Computed properties of Ag4B4TeSSe6 (P1)

This crystal was derived from Ag2B2SSe3 (C2; itself a constructed crystal) by rearranging the S and Se atoms into a pattern of space group P1, then replacing 50% of the S by Te in an ordered pattern.

Structure relaxed by r2SCAN in the program VASP. Also run on that structure: G0W0@PBE (VASP).

Computing times, on virtual CPUs of a shared Intel Xeon server
Method | k-points | One run
r2SCAN (VASP) | 5×5×3 | 4.6 min on 6 CPUs
TPSS (VASP) | 5×5×3 | 11 min on 2 CPUs
TASK (VASP) | 5×5×3 | 9.3 min on 2 CPUs
HSE06 (VASP) | 3×3×2 | 6 min on 16 CPUs
M08-HX (VASP) | 3×3×2 | 7.7 min on 16 CPUs
G0W0@PBE (VASP) | 3×3×2 | 82 min on 16 CPUs
evGW0@PBEsol (VASP) | 2×2×1 | 30 min on 16 CPUs
One run is the wall time to compute the 16-atom cell from scratch, at fixed geometry with those k-points, plus any analysis of its bands, orbitals and charges, which differs between methods.

The G0W0@PBE gap is rough, as its basis and k-mesh aren't fully converged. Spin-orbit coupling is left out of the properties listed below, though the crystal holds Te. The formation energy's elemental references include the S8 molecule. Optical values are for the mean permittivity over polarisations, from direct transitions, broadened by 0.1 eV or more, and lack excitons, local fields and phonons. They have a k-mesh of their own (8×8×4), which can leave them a few per cent off. For G0W0@PBE they come from the transitions of r2SCAN, all moved by the difference between the direct gaps, which can jump by a few tenths of an eV where that gap changes its k-point or its bands. The onset of absorption is not the band gap. In tests on known crystals, it was typically 23% too low in PBEsol and 8% too low in r2SCAN.

The crystal is triclinic (P1). Its primitive cell in POSCAR format:
Ag4B4TeSSe6
1.0
-0.0645 -5.6975 -0.0518
-5.2598 2.7917 0.403
0.0575 -2.9325 -10.219
B Se Te S Ag
4 6 1 1 4
Direct
0.5997 0.9305 0.7995
0.0755 0.4284 0.3191
0.9506 0.5717 0.6892
0.4422 0.0511 0.2029
0.9551 0.2569 0.7462
0.4414 0.7265 0.245
0.8637 0.5201 0.5033
0.1527 0.1351 0.3433
0.3511 0.8558 0.6704
0.831 0.3425 0.187
0.337 0.0052 0.0008
0.6797 0.6583 0.8154
0.3504 0.2152 0.549
0.7965 0.6552 0.0308
0.1685 0.353 0.9529
0.6497 0.7945 0.4453

At 0 K, the machine-learned potential PET-OMAD-S finds no imaginary vibration in a supercell of 64 atoms.

Property | r2SCAN | G0W0@PBE
Band gap (eV) | 1.82 | 2.17
Formation energy (eV/atom) | −0.117 | n/a
Volume per atom (Å³) | 19.19 | n/a
Onset of strong absorption (10 per μm), in eV | 2.67 | 2.98

In r2SCAN the valence edge is mainly Se p and Ag d. The self-consistent evGW0@PBEsol in the program VASP gives a band gap of 2.20 eV. M08-HX typically makes a semiconductor's gap 2.1 eV too wide. The hybrid M08-HX in the program VASP disagrees on the band gap, giving 4.47 eV.